Relaxed structures from a DFT study of SiH2(NHtBu)2 adsorbed on Ru(0001), with a full layer of H in fcc hollows

They can include metastable forms and reference structures, such as a clean host or a free molecule. Learned potentials proposed many of the starting structures, and made any amorphous part.

A slab (C8H47N2Ru100Si), relaxed in r2SCAN+rVV10 with the first 50 atoms held:
158
Lattice="13.485 0 0 -6.7425 11.6784 0 0 0 31" pbc="T T F"
Ru 0 1.557 5
Ru 2.697 1.557 5
Ru 5.394 1.557 5
Ru 8.091 1.557 5
Ru 10.788 1.557 5
Ru -1.349 3.893 5
Ru 1.349 3.893 5
Ru 4.045 3.893 5
Ru 6.742 3.893 5
Ru 9.44 3.893 5
Ru -2.697 6.229 5
Ru 0 6.229 5
Ru 2.697 6.229 5
Ru 5.394 6.229 5
Ru 8.091 6.229 5
Ru -4.045 8.564 5
Ru -1.349 8.564 5
Ru 1.349 8.564 5
Ru 4.045 8.564 5
Ru 6.742 8.564 5
Ru -5.394 10.9 5
Ru -2.697 10.9 5
Ru 0 10.9 5
Ru 2.697 10.9 5
Ru 5.394 10.9 5
Ru 1.349 0.779 7.126
Ru 4.045 0.779 7.126
Ru 6.742 0.779 7.126
Ru 9.44 0.779 7.126
Ru 12.136 0.779 7.126
Ru 0 3.114 7.126
Ru 2.697 3.114 7.126
Ru 5.394 3.114 7.126
Ru 8.091 3.114 7.126
Ru 10.788 3.114 7.126
Ru -1.349 5.45 7.126
Ru 1.349 5.45 7.126
Ru 4.045 5.45 7.126
Ru 6.742 5.45 7.126
Ru 9.44 5.45 7.126
Ru -2.697 7.786 7.126
Ru 0 7.786 7.126
Ru 2.697 7.786 7.126
Ru 5.394 7.786 7.126
Ru 8.091 7.786 7.126
Ru -4.045 10.121 7.126
Ru -1.349 10.121 7.126
Ru 1.349 10.121 7.126
Ru 4.045 10.121 7.126
Ru 6.742 10.121 7.126
Ru 0.004 1.561 9.24
Ru 2.699 1.561 9.236
Ru 5.398 1.554 9.224
Ru 8.095 1.557 9.229
Ru -1.345 3.894 9.229
Ru 1.351 3.884 9.23
Ru 4.043 3.89 9.231
Ru 6.745 3.89 9.229
Ru 9.44 3.891 9.229
Ru -2.695 6.226 9.229
Ru 0 6.228 9.232
Ru 2.698 6.227 9.229
Ru 5.395 6.231 9.229
Ru 8.095 6.227 9.225
Ru -4.051 8.571 9.239
Ru -1.346 8.562 9.23
Ru 1.349 8.563 9.232
Ru 4.053 8.564 9.23
Ru 6.741 8.563 9.239
Ru -5.375 10.889 9.238
Ru -2.707 10.9 9.241
Ru 0.002 10.899 9.229
Ru 2.698 10.896 9.231
Ru 5.392 10.892 9.243
Ru 10.8 1.551 9.258
H -6.652 11.627 10.48
Ru 4.079 0.783 11.335
Ru 6.74 0.782 11.342
Ru 9.428 0.78 11.34
Ru -0.014 3.15 11.343
Ru 2.71 3.142 11.337
Ru 5.397 3.115 11.338
Ru 8.089 3.115 11.338
Ru 10.776 3.126 11.342
Ru 4.047 5.449 11.339
Ru 6.742 5.446 11.337
Ru -1.35 5.455 11.341
Ru 1.344 5.458 11.339
Ru 9.433 5.451 11.341
Ru -2.698 7.786 11.345
Ru 0 7.785 11.341
Ru 2.688 7.784 11.339
Ru 5.376 7.757 11.335
Ru 8.104 7.754 11.338
Ru -3.997 10.093 11.349
Ru -1.348 10.12 11.341
Ru 1.344 10.12 11.342
Ru 4.004 10.112 11.34
Ru 12.106 0.792 11.397
Ru 1.351 0.819 11.629
Ru 6.703 10.105 11.639
H -5.345 9.259 12.346
H -3.931 11.66 12.347
H 5.41 0.004 12.378
H 8.077 0.004 12.378
H 4.045 2.336 12.38
H 6.74 2.338 12.378
H 9.442 2.343 12.371
H -1.361 2.427 12.368
H 1.336 2.507 12.379
H -0.005 4.686 12.386
H 2.708 4.688 12.378
H 5.399 4.668 12.375
H 8.084 4.672 12.376
H 10.775 4.677 12.378
H -4.042 7 12.387
H -1.356 7.007 12.379
H 1.348 7.005 12.38
H 4.036 6.99 12.38
H 6.741 7.006 12.379
H -2.666 9.319 12.39
H -0.004 9.349 12.379
H 2.674 9.339 12.388
H 5.247 9.253 12.372
H 3.996 11.634 12.369
H 1.492 1.069 13.252
H 6.46 9.935 13.268
Si -6.269 11.422 13.646
H -0.73 1.679 14.163
H 10.005 0.787 14.256
N 12.75 0.697 14.413
H -2.587 11.027 14.386
H -5.074 9.619 14.464
H 4.335 10.235 14.569
N -5.253 10.577 14.74
H 2.822 1.325 14.974
H 10.661 2.227 15.042
C 10.47 1.158 15.169
H -2.851 9.467 15.175
C -2.876 10.55 15.324
C 11.764 0.403 15.477
C 4.746 10.582 15.521
H 5.656 10.018 15.741
C -4.271 11.009 15.758
C 2.47 0.85 15.895
H 9.761 1.036 15.99
H 1.479 1.238 16.13
H -2.136 10.805 16.085
H 4.015 10.364 16.301
H 3.15 1.145 16.695
C 12.299 0.883 16.829
H -0.96 1.952 16.795
H -4.607 9.256 16.985
H 13.206 0.348 17.1
C -4.617 10.343 17.093
H -5.608 10.637 17.437
H 11.555 0.718 17.612
H -3.888 10.615 17.861

A slab (C8H47N2Ru100Si), relaxed in r2SCAN+rVV10 with the first 50 atoms held:
158
Lattice="13.485 0 0 -6.7425 11.6784 0 0 0 31" pbc="T T F"
Ru 0 1.557 5
Ru 2.697 1.557 5
Ru 5.394 1.557 5
Ru 8.091 1.557 5
Ru 10.788 1.557 5
Ru -1.349 3.893 5
Ru 1.349 3.893 5
Ru 4.045 3.893 5
Ru 6.742 3.893 5
Ru 9.44 3.893 5
Ru -2.697 6.229 5
Ru 0 6.229 5
Ru 2.697 6.229 5
Ru 5.394 6.229 5
Ru 8.091 6.229 5
Ru -4.045 8.564 5
Ru -1.349 8.564 5
Ru 1.349 8.564 5
Ru 4.045 8.564 5
Ru 6.742 8.564 5
Ru -5.394 10.9 5
Ru -2.697 10.9 5
Ru 0 10.9 5
Ru 2.697 10.9 5
Ru 5.394 10.9 5
Ru 1.349 0.779 7.126
Ru 4.045 0.779 7.126
Ru 6.742 0.779 7.126
Ru 9.44 0.779 7.126
Ru 12.136 0.779 7.126
Ru 0 3.114 7.126
Ru 2.697 3.114 7.126
Ru 5.394 3.114 7.126
Ru 8.091 3.114 7.126
Ru 10.788 3.114 7.126
Ru -1.349 5.45 7.126
Ru 1.349 5.45 7.126
Ru 4.045 5.45 7.126
Ru 6.742 5.45 7.126
Ru 9.44 5.45 7.126
Ru -2.697 7.786 7.126
Ru 0 7.786 7.126
Ru 2.697 7.786 7.126
Ru 5.394 7.786 7.126
Ru 8.091 7.786 7.126
Ru -4.045 10.121 7.126
Ru -1.349 10.121 7.126
Ru 1.349 10.121 7.126
Ru 4.045 10.121 7.126
Ru 6.742 10.121 7.126
Ru 0.003 1.555 9.234
Ru 2.7 1.555 9.234
Ru 5.396 1.555 9.234
Ru 8.094 1.556 9.235
Ru 10.791 1.556 9.235
Ru -1.346 3.891 9.233
Ru 1.351 3.891 9.235
Ru 4.048 3.891 9.236
Ru 6.746 3.891 9.235
Ru 9.443 3.891 9.234
Ru -2.694 6.228 9.237
Ru 0.003 6.226 9.234
Ru 2.699 6.227 9.234
Ru 5.397 6.227 9.234
Ru 8.093 6.227 9.235
Ru -4.043 8.562 9.237
Ru -1.347 8.561 9.238
Ru 1.351 8.563 9.234
Ru 4.048 8.563 9.235
Ru 6.745 8.563 9.234
Ru -5.392 10.898 9.233
Ru -2.694 10.898 9.236
Ru 0.004 10.898 9.232
Ru 2.7 10.898 9.235
Ru 5.397 10.898 9.236
Ru 1.348 0.779 11.346
Ru 4.045 0.779 11.347
Ru 6.744 0.78 11.344
Ru 9.441 0.779 11.346
Ru 12.136 0.779 11.347
Ru 0 3.111 11.345
Ru 2.698 3.113 11.347
Ru 5.394 3.114 11.347
Ru 8.092 3.114 11.346
Ru 10.788 3.114 11.346
Ru 1.35 5.449 11.343
Ru 4.047 5.449 11.346
Ru 6.743 5.45 11.346
Ru -1.349 5.45 11.345
Ru 9.439 5.45 11.348
Ru 0.001 7.785 11.35
Ru 2.698 7.786 11.348
Ru 5.394 7.785 11.346
Ru 8.091 7.785 11.347
Ru -4.047 10.122 11.347
Ru -1.348 10.121 11.347
Ru 1.348 10.119 11.344
Ru 4.046 10.121 11.347
Ru 6.744 10.12 11.346
Ru -2.696 7.782 11.352
H 2.696 0.001 12.382
H 5.394 0 12.372
H 8.09 0.013 12.369
H 10.785 0 12.382
H 13.484 0 12.379
H -1.348 2.339 12.381
H 1.346 2.339 12.382
H 4.044 2.335 12.382
H 6.742 2.336 12.38
H 9.44 2.336 12.381
H -0.003 4.665 12.364
H 2.703 4.668 12.375
H 5.392 4.672 12.38
H 8.091 4.671 12.38
H 10.782 4.678 12.378
H -1.323 6.992 12.373
H 1.352 7.013 12.379
H 4.042 7.008 12.381
H 6.741 7.008 12.38
H 9.415 6.993 12.376
H -5.389 9.341 12.383
H -0.008 9.33 12.378
H 2.701 9.339 12.379
H 5.394 9.344 12.38
H -2.703 9.37 12.367
H -2.682 7.827 14.297
H 1.205 5.035 14.395
H -1.655 10.182 14.358
H 1.221 10.52 14.367
H -1.288 4.666 14.497
H 6.145 0.585 14.639
H 0.355 7.225 14.593
N -1.25 9.705 15.152
N -0.292 7.056 15.352
Si -1.68 8.068 15.385
C 1.136 10.295 15.433
C 1.221 5.164 15.481
C -1.247 4.782 15.583
H 1.419 9.252 15.586
C 6.068 0.32 15.699
H 2.045 5.835 15.737
H 1.417 4.189 15.931
H -2.211 5.173 15.92
C -0.301 10.534 15.913
H 5.043 0.509 16.027
H -1.11 3.794 16.03
C -0.108 5.73 15.973
H 1.842 10.931 15.973
H 6.74 0.977 16.255
H -2.358 7.774 16.675
C -0.405 10.18 17.396
C -0.059 5.882 17.496
H -0.153 9.13 17.564
H 0.768 6.535 17.783
H -1.417 10.356 17.764
H -0.986 6.313 17.877
H 0.085 4.91 17.973
H 0.291 10.786 17.979

A slab (C8H47N2Ru100Si), relaxed in r2SCAN+rVV10 with the first 50 atoms held:
158
Lattice="13.485 0 0 -6.7425 11.6784 0 0 0 31" pbc="T T F"
Ru 0 1.557 5
Ru 2.697 1.557 5
Ru 5.394 1.557 5
Ru 8.091 1.557 5
Ru 10.788 1.557 5
Ru -1.349 3.893 5
Ru 1.349 3.893 5
Ru 4.045 3.893 5
Ru 6.742 3.893 5
Ru 9.44 3.893 5
Ru -2.697 6.229 5
Ru 0 6.229 5
Ru 2.697 6.229 5
Ru 5.394 6.229 5
Ru 8.091 6.229 5
Ru -4.045 8.564 5
Ru -1.349 8.564 5
Ru 1.349 8.564 5
Ru 4.045 8.564 5
Ru 6.742 8.564 5
Ru -5.394 10.9 5
Ru -2.697 10.9 5
Ru 0 10.9 5
Ru 2.697 10.9 5
Ru 5.394 10.9 5
Ru 1.349 0.779 7.126
Ru 4.045 0.779 7.126
Ru 6.742 0.779 7.126
Ru 9.44 0.779 7.126
Ru 12.136 0.779 7.126
Ru 0 3.114 7.126
Ru 2.697 3.114 7.126
Ru 5.394 3.114 7.126
Ru 8.091 3.114 7.126
Ru 10.788 3.114 7.126
Ru -1.349 5.45 7.126
Ru 1.349 5.45 7.126
Ru 4.045 5.45 7.126
Ru 6.742 5.45 7.126
Ru 9.44 5.45 7.126
Ru -2.697 7.786 7.126
Ru 0 7.786 7.126
Ru 2.697 7.786 7.126
Ru 5.394 7.786 7.126
Ru 8.091 7.786 7.126
Ru -4.045 10.121 7.126
Ru -1.349 10.121 7.126
Ru 1.349 10.121 7.126
Ru 4.045 10.121 7.126
Ru 6.742 10.121 7.126
Ru 0.003 1.555 9.236
Ru 2.699 1.556 9.234
Ru 5.397 1.555 9.234
Ru 8.093 1.554 9.233
Ru 10.79 1.556 9.234
Ru -1.346 3.892 9.235
Ru 1.351 3.892 9.233
Ru 4.048 3.891 9.235
Ru 6.745 3.893 9.238
Ru 9.442 3.89 9.235
Ru -2.695 6.227 9.233
Ru 0.003 6.227 9.234
Ru 2.7 6.227 9.235
Ru 5.397 6.226 9.237
Ru 8.093 6.226 9.236
Ru -4.043 8.562 9.233
Ru -1.346 8.562 9.235
Ru 1.352 8.563 9.235
Ru 4.048 8.562 9.234
Ru 6.745 8.562 9.236
Ru -5.391 10.898 9.235
Ru -2.694 10.898 9.234
Ru 0.003 10.899 9.235
Ru 2.7 10.898 9.235
Ru 5.396 10.898 9.234
Ru 1.349 0.778 11.347
Ru 4.044 0.777 11.344
Ru 6.743 0.779 11.345
Ru 9.44 0.779 11.349
Ru 12.137 0.778 11.346
Ru 0.001 3.114 11.346
Ru 2.696 3.115 11.345
Ru 5.393 3.115 11.347
Ru 8.091 3.112 11.349
Ru 10.789 3.112 11.344
Ru -1.347 5.45 11.346
Ru 1.348 5.449 11.347
Ru 4.046 5.449 11.348
Ru 9.441 5.45 11.346
Ru -2.697 7.786 11.346
Ru 0.001 7.786 11.346
Ru 2.698 7.785 11.347
Ru 5.395 7.785 11.348
Ru 8.09 7.786 11.348
Ru -4.045 10.121 11.346
Ru -1.348 10.12 11.346
Ru 1.349 10.12 11.347
Ru 4.046 10.121 11.347
Ru 6.743 10.121 11.347
Ru 6.742 5.449 11.353
H -0.002 0.001 12.38
H 2.698 0.001 12.381
H 10.785 0.002 12.381
H -1.342 2.331 12.374
H 1.347 2.337 12.381
H 4.038 2.33 12.37
H 6.74 2.346 12.378
H 9.435 2.333 12.383
H -2.693 4.679 12.368
H -0.004 4.672 12.383
H 2.696 4.672 12.381
H 5.373 4.661 12.379
H 8.112 4.652 12.366
H -1.349 7.011 12.374
H 1.347 7.007 12.38
H 4.048 7.004 12.382
H 6.742 7.033 12.378
H 9.435 7.008 12.38
H -5.395 9.343 12.381
H -2.697 9.341 12.381
H -0.001 9.346 12.382
H 2.695 9.343 12.38
H 5.392 9.343 12.38
H -1.359 11.676 12.372
H 1.355 11.677 12.377
H 6.878 5.402 14.345
H 6.522 0.674 14.37
H 11.242 3.479 14.403
H 9.432 5.784 14.394
H 4.966 2.662 14.496
H 8.014 2.498 14.647
H -1.733 5.953 14.636
N 9.247 5.162 15.167
N 7.507 2.963 15.389
Si 7.629 4.676 15.418
C 6.63 0.701 15.458
C 11.007 3.449 15.47
C 5.065 2.646 15.584
H 10.271 2.661 15.638
H 7.622 0.32 15.714
C -1.987 5.89 15.699
H 5.881 0.032 15.886
C 10.453 4.802 15.932
H 4.27 2.019 15.996
C 6.449 2.123 15.98
H -1.564 3.194 16.013
H 4.915 3.665 15.953
H -2.365 6.862 16.022
H -1.07 5.671 16.249
H 7.038 5.098 16.716
C 10.105 4.722 17.419
C 6.589 2.122 17.505
H 9.348 3.954 17.6
H 7.563 1.724 17.794
H 9.719 5.678 17.777
H 6.5 3.133 17.906
H 5.811 1.506 17.962
H -2.495 4.46 18.001

A slab (C8H47N2Ru100Si), relaxed in r2SCAN+rVV10 with the first 50 atoms held:
158
Lattice="13.485 0 0 -6.7425 11.6784 0 0 0 31" pbc="T T F"
Ru 0 1.557 5
Ru 2.697 1.557 5
Ru 5.394 1.557 5
Ru 8.091 1.557 5
Ru 10.788 1.557 5
Ru -1.349 3.893 5
Ru 1.349 3.893 5
Ru 4.045 3.893 5
Ru 6.742 3.893 5
Ru 9.44 3.893 5
Ru -2.697 6.229 5
Ru 0 6.229 5
Ru 2.697 6.229 5
Ru 5.394 6.229 5
Ru 8.091 6.229 5
Ru -4.045 8.564 5
Ru -1.349 8.564 5
Ru 1.349 8.564 5
Ru 4.045 8.564 5
Ru 6.742 8.564 5
Ru -5.394 10.9 5
Ru -2.697 10.9 5
Ru 0 10.9 5
Ru 2.697 10.9 5
Ru 5.394 10.9 5
Ru 1.349 0.779 7.126
Ru 4.045 0.779 7.126
Ru 6.742 0.779 7.126
Ru 9.44 0.779 7.126
Ru 12.136 0.779 7.126
Ru 0 3.114 7.126
Ru 2.697 3.114 7.126
Ru 5.394 3.114 7.126
Ru 8.091 3.114 7.126
Ru 10.788 3.114 7.126
Ru -1.349 5.45 7.126
Ru 1.349 5.45 7.126
Ru 4.045 5.45 7.126
Ru 6.742 5.45 7.126
Ru 9.44 5.45 7.126
Ru -2.697 7.786 7.126
Ru 0 7.786 7.126
Ru 2.697 7.786 7.126
Ru 5.394 7.786 7.126
Ru 8.091 7.786 7.126
Ru -4.045 10.121 7.126
Ru -1.349 10.121 7.126
Ru 1.349 10.121 7.126
Ru 4.045 10.121 7.126
Ru 6.742 10.121 7.126
Ru 8.106 1.549 9.243
Ru 10.796 1.543 9.243
Ru -0.006 1.554 9.244
Ru 2.703 1.555 9.223
Ru 5.397 1.558 9.23
Ru -1.344 3.888 9.231
Ru 1.349 3.89 9.228
Ru 4.049 3.89 9.231
Ru 6.745 3.89 9.233
Ru 9.441 3.895 9.225
Ru -2.697 6.228 9.234
Ru 0.002 6.226 9.228
Ru 2.7 6.23 9.226
Ru 5.399 6.224 9.226
Ru 8.094 6.227 9.23
Ru -4.043 8.562 9.229
Ru -1.349 8.564 9.234
Ru 1.357 8.564 9.23
Ru 4.047 8.572 9.241
Ru 6.735 8.57 9.234
Ru -5.401 10.899 9.236
Ru -2.694 10.898 9.229
Ru -0.001 10.897 9.223
Ru 2.721 10.897 9.248
Ru 5.386 10.903 9.252
Ru 1.384 0.787 11.328
Ru 4.046 0.783 11.341
Ru 6.731 0.783 11.335
Ru 9.442 0.778 11.325
Ru 0.012 3.138 11.338
Ru 2.698 3.112 11.339
Ru 5.395 3.113 11.341
Ru 8.083 3.12 11.339
Ru 10.783 3.136 11.333
Ru 4.046 5.447 11.338
Ru 6.739 5.448 11.342
Ru -1.354 5.46 11.339
Ru 1.353 5.45 11.338
Ru 9.438 5.456 11.343
Ru -2.697 7.785 11.344
Ru -0.008 7.786 11.34
Ru 2.678 7.753 11.33
Ru 5.409 7.751 11.336
Ru 8.091 7.788 11.343
Ru -4.048 10.12 11.338
Ru -1.35 10.121 11.343
Ru 1.323 10.119 11.323
Ru 6.778 10.096 11.34
Ru 12.111 0.822 11.561
Ru 4.007 10.12 11.651
H 5.472 9.248 12.348
H -6.64 11.658 12.307
H 1.349 11.677 12.349
H 5.394 0.007 12.381
H 1.336 2.333 12.385
H 4.042 2.338 12.379
H 6.747 2.334 12.379
H 9.449 2.352 12.361
H -1.344 2.573 12.383
H 0.017 4.687 12.375
H 2.7 4.668 12.375
H 5.388 4.671 12.377
H 8.085 4.668 12.379
H 10.775 4.681 12.378
H -1.349 7.009 12.382
H 1.339 6.989 12.381
H 4.046 7.012 12.38
H 6.75 6.995 12.386
H 9.431 7.006 12.381
H 2.535 9.242 12.352
H -5.374 9.334 12.386
H -0.02 9.341 12.377
H -2.699 9.351 12.378
H -4.021 11.675 12.37
H 12.166 1.08 13.243
H 3.796 9.849 13.273
Si 4.602 11.346 13.551
H 9.396 0.994 13.769
H 1.264 0.186 14.205
H 1.48 10.158 14.202
N 9.964 0.596 14.535
H 7.248 0.81 14.514
H 5.792 9.716 14.629
H -5.281 10.205 14.764
N 5.548 10.681 14.827
H 10.402 1.413 14.967
H -0.529 1.661 15.13
C -5.528 11.221 15.083
C 1.905 10.243 15.203
H 2.785 9.601 15.275
C 7.727 0.876 15.495
C 8.978 0.005 15.558
H 7.961 1.925 15.694
C 6.57 11.273 15.726
H -4.765 11.554 15.792
H 1.16 9.876 15.911
C -0.508 1.051 16.039
H 7.01 0.54 16.245
H 12.028 1.147 16.567
H 0.267 1.471 16.681
H 6.838 9.407 16.791
C 9.613 0.075 16.936
C 6.596 10.449 17.015
H 3.785 11.164 16.968
H 9.834 1.105 17.226
H 5.633 10.469 17.526
H -6.128 10.831 17.698
H 2.171 11.346 17.667

A slab (H25Ru100), relaxed in r2SCAN+rVV10 with the first 50 atoms held:
125
Lattice="13.485 0 0 -6.7425 11.6784 0 0 0 24" pbc="T T F"
Ru 0 1.557 5
Ru 2.697 1.557 5
Ru 5.394 1.557 5
Ru 8.091 1.557 5
Ru 10.788 1.557 5
Ru -1.349 3.893 5
Ru 1.349 3.893 5
Ru 4.045 3.893 5
Ru 6.742 3.893 5
Ru 9.44 3.893 5
Ru -2.697 6.229 5
Ru 0 6.229 5
Ru 2.697 6.229 5
Ru 5.394 6.229 5
Ru 8.091 6.229 5
Ru -4.045 8.564 5
Ru -1.349 8.564 5
Ru 1.349 8.564 5
Ru 4.045 8.564 5
Ru 6.742 8.564 5
Ru -5.394 10.9 5
Ru -2.697 10.9 5
Ru 0 10.9 5
Ru 2.697 10.9 5
Ru 5.394 10.9 5
Ru 1.349 0.779 7.126
Ru 4.045 0.779 7.126
Ru 6.742 0.779 7.126
Ru 9.44 0.779 7.126
Ru 12.136 0.779 7.126
Ru 0 3.114 7.126
Ru 2.697 3.114 7.126
Ru 5.394 3.114 7.126
Ru 8.091 3.114 7.126
Ru 10.788 3.114 7.126
Ru -1.349 5.45 7.126
Ru 1.349 5.45 7.126
Ru 4.045 5.45 7.126
Ru 6.742 5.45 7.126
Ru 9.44 5.45 7.126
Ru -2.697 7.786 7.126
Ru 0 7.786 7.126
Ru 2.697 7.786 7.126
Ru 5.394 7.786 7.126
Ru 8.091 7.786 7.126
Ru -4.045 10.121 7.126
Ru -1.349 10.121 7.126
Ru 1.349 10.121 7.126
Ru 4.045 10.121 7.126
Ru 6.742 10.121 7.126
Ru 0.003 1.581 9.219
Ru 2.701 1.558 9.241
Ru 5.399 1.555 9.236
Ru 8.092 1.555 9.237
Ru 10.789 1.557 9.24
Ru -1.343 3.893 9.24
Ru 1.349 3.893 9.238
Ru 4.049 3.894 9.237
Ru 6.746 3.891 9.233
Ru 9.442 3.893 9.237
Ru -2.694 6.226 9.236
Ru 0.003 6.227 9.234
Ru 2.701 6.226 9.236
Ru 5.395 6.225 9.237
Ru 8.095 6.226 9.236
Ru -4.039 8.563 9.239
Ru -1.346 8.563 9.234
Ru 1.351 8.562 9.235
Ru 4.046 8.563 9.238
Ru 6.744 8.56 9.241
Ru -5.368 10.885 9.219
Ru -2.693 10.895 9.239
Ru 0.003 10.899 9.236
Ru 2.7 10.895 9.24
Ru 5.374 10.885 9.218
H -6.736 11.675 10.502
Ru 4.047 0.782 11.348
Ru 6.744 0.776 11.349
Ru 9.441 0.783 11.349
Ru 2.702 3.113 11.35
Ru 5.4 3.116 11.347
Ru 8.088 3.116 11.347
Ru 10.785 3.111 11.349
Ru 6.744 5.444 11.347
Ru -1.351 5.453 11.347
Ru 1.351 5.452 11.346
Ru 4.044 5.451 11.349
Ru 9.442 5.45 11.349
Ru -2.695 7.783 11.348
Ru 0.002 7.784 11.348
Ru 2.696 7.782 11.346
Ru 5.397 7.782 11.35
Ru 8.089 7.783 11.348
Ru -1.345 10.121 11.347
Ru 1.345 10.122 11.347
Ru 1.398 0.808 11.355
Ru 12.088 0.806 11.354
Ru 0.001 3.106 11.36
Ru -4.052 10.125 11.359
Ru 4.053 10.125 11.36
Ru 6.742 10.064 11.355
H 5.395 0.001 12.381
H 8.089 0.001 12.381
H -1.334 2.335 12.406
H 1.335 2.336 12.407
H 4.053 2.341 12.38
H 6.742 2.334 12.382
H 9.43 2.341 12.383
H -2.699 4.673 12.381
H 0 4.669 12.374
H 2.696 4.673 12.382
H 5.394 4.671 12.381
H 8.092 4.672 12.382
H -4.045 7.006 12.381
H -1.343 7.011 12.382
H 1.342 7.011 12.384
H 4.044 7.007 12.382
H 6.741 6.998 12.38
H -2.699 9.344 12.377
H -0.001 9.336 12.382
H 2.699 9.344 12.374
H -5.388 9.354 12.405
H 5.387 9.354 12.407
H -4.052 11.667 12.405
H 4.054 11.666 12.406

The free adsorbate (C8H22N2Si), relaxed in r2SCAN+rVV10:
33
C8H22N2Si
Si 0.068 -0.3 -1.665
H -0.53 -1.461 -2.37
H 0.841 0.547 -2.615
C -3.386 1.492 -0.539
C -2.229 0.569 -0.158
C -2.685 -0.885 -0.247
C -1.777 0.873 1.275
N -1.13 0.789 -1.107
H -4.225 1.369 0.149
H -3.07 2.538 -0.498
H -3.726 1.277 -1.552
H -1.877 -1.567 0.03
H -3.516 -1.058 0.439
H -3.012 -1.128 -1.259
H -2.599 0.743 1.985
H -1.42 1.902 1.354
H -0.964 0.204 1.561
H -0.949 1.77 -1.264
C 3.5 -0.87 -0.441
C 2.188 -0.544 0.283
C 2.052 0.97 0.428
C 2.192 -1.193 1.668
N 1.048 -1.069 -0.48
H 3.611 -1.95 -0.561
H 3.507 -0.415 -1.433
H 4.364 -0.5 0.117
H 2.06 1.462 -0.547
H 1.125 1.231 0.939
H 2.89 1.364 1.005
H 2.263 -2.28 1.582
H 1.27 -0.954 2.202
H 3.04 -0.846 2.262
H 1.077 -2.078 -0.544

A slab (C8H47N2Ru100Si), relaxed in rev-vdW-DF2 with the first 50 atoms held:
158
Lattice="13.5565 0 0 -6.7782 11.7403 0 0 0 31.1643" pbc="T T F"
Ru 0 1.565 5.027
Ru 2.711 1.565 5.027
Ru 5.423 1.565 5.027
Ru 8.134 1.565 5.027
Ru 10.845 1.565 5.027
Ru -1.356 3.914 5.027
Ru 1.356 3.914 5.027
Ru 4.066 3.914 5.027
Ru 6.778 3.914 5.027
Ru 9.49 3.914 5.027
Ru -2.711 6.262 5.027
Ru 0 6.262 5.027
Ru 2.711 6.262 5.027
Ru 5.423 6.262 5.027
Ru 8.134 6.262 5.027
Ru -4.066 8.609 5.027
Ru -1.356 8.609 5.027
Ru 1.356 8.609 5.027
Ru 4.066 8.609 5.027
Ru 6.778 8.609 5.027
Ru -5.423 10.958 5.027
Ru -2.711 10.958 5.027
Ru 0 10.958 5.027
Ru 2.711 10.958 5.027
Ru 5.423 10.958 5.027
Ru 1.356 0.783 7.164
Ru 4.066 0.783 7.164
Ru 6.778 0.783 7.164
Ru 9.49 0.783 7.164
Ru 12.2 0.783 7.164
Ru 0 3.131 7.164
Ru 2.711 3.131 7.164
Ru 5.423 3.131 7.164
Ru 8.134 3.131 7.164
Ru 10.845 3.131 7.164
Ru -1.356 5.479 7.164
Ru 1.356 5.479 7.164
Ru 4.066 5.479 7.164
Ru 6.778 5.479 7.164
Ru 9.49 5.479 7.164
Ru -2.711 7.827 7.164
Ru 0 7.827 7.164
Ru 2.711 7.827 7.164
Ru 5.423 7.827 7.164
Ru 8.134 7.827 7.164
Ru -4.066 10.175 7.164
Ru -1.356 10.175 7.164
Ru 1.356 10.175 7.164
Ru 4.066 10.175 7.164
Ru 6.778 10.175 7.164
Ru 0.005 1.571 9.287
Ru 2.713 1.569 9.287
Ru 5.427 1.562 9.273
Ru 8.138 1.565 9.279
Ru 10.857 1.559 9.303
Ru -1.352 3.915 9.278
Ru 1.358 3.905 9.28
Ru 4.065 3.911 9.281
Ru 6.781 3.911 9.278
Ru 9.49 3.912 9.279
Ru -2.709 6.259 9.278
Ru 0 6.261 9.281
Ru 2.713 6.26 9.279
Ru 5.424 6.264 9.278
Ru 8.138 6.26 9.274
Ru -4.072 8.615 9.287
Ru -1.353 8.607 9.279
Ru 1.356 8.609 9.281
Ru 4.074 8.61 9.28
Ru 6.777 8.609 9.291
Ru -5.402 10.947 9.285
Ru 5.419 10.949 9.289
Ru -2.721 10.957 9.288
Ru 0.002 10.957 9.278
Ru 2.712 10.954 9.279
H -6.679 11.687 10.542
Ru 4.1 0.785 11.395
Ru 6.777 0.786 11.401
Ru 9.481 0.785 11.399
Ru 12.167 0.797 11.447
Ru 5.426 3.131 11.398
Ru 8.132 3.131 11.399
Ru 10.834 3.14 11.4
Ru -0.011 3.163 11.403
Ru 2.724 3.157 11.398
Ru -1.356 5.484 11.4
Ru 1.353 5.486 11.398
Ru 4.069 5.478 11.398
Ru 6.779 5.474 11.396
Ru 9.485 5.479 11.4
Ru -2.711 7.825 11.404
Ru 0.001 7.826 11.401
Ru 2.703 7.825 11.399
Ru 5.406 7.8 11.397
Ru 8.147 7.796 11.398
Ru -4.019 10.148 11.406
Ru -1.353 10.174 11.399
Ru 1.352 10.174 11.401
Ru 4.029 10.166 11.399
Ru 1.364 0.824 11.677
Ru 6.74 10.156 11.68
H 5.439 0.004 12.448
H 8.124 0.006 12.446
H 4.066 2.347 12.448
H 6.776 2.349 12.447
H -1.365 2.423 12.44
H 9.491 2.353 12.442
H 2.723 4.713 12.447
H 5.427 4.693 12.443
H 8.129 4.696 12.445
H 10.833 4.699 12.446
H -1.363 7.044 12.448
H 1.355 7.043 12.449
H 4.058 7.027 12.449
H 6.777 7.045 12.448
H -5.369 9.308 12.413
H 5.267 9.299 12.447
H -0.004 9.398 12.447
H -3.942 11.713 12.419
H 4.031 11.7 12.443
H 1.343 2.53 12.453
H -0.006 4.711 12.453
H -4.062 7.036 12.455
H -2.68 9.367 12.456
H 2.69 9.39 12.456
H 1.522 1.075 13.317
H 6.492 10.002 13.332
Si -6.279 11.478 13.719
H -0.718 1.676 14.226
H 10.133 0.725 14.374
N 12.884 0.705 14.541
H -5.083 9.636 14.492
H -2.544 10.94 14.479
H 4.467 10.262 14.784
N -5.244 10.602 14.788
H 2.959 1.242 15.023
H 10.748 2.214 15.13
C 10.586 1.135 15.286
H -2.897 9.384 15.272
C -2.878 10.476 15.418
C 11.904 0.424 15.621
C 4.884 10.655 15.724
C -4.263 11.001 15.826
C 2.579 0.786 15.951
H 5.814 10.113 15.953
H 9.87 1.015 16.113
H 1.597 1.222 16.178
H -2.136 10.701 16.2
H 4.161 10.448 16.526
H 3.27 1.06 16.761
H -0.929 2.057 16.874
C 12.43 0.977 16.956
H -4.696 9.262 17.064
C -4.662 10.358 17.164
H -0.197 0.478 17.255
H -5.654 10.697 17.49
H 11.685 0.825 17.753
H -3.933 10.608 17.95
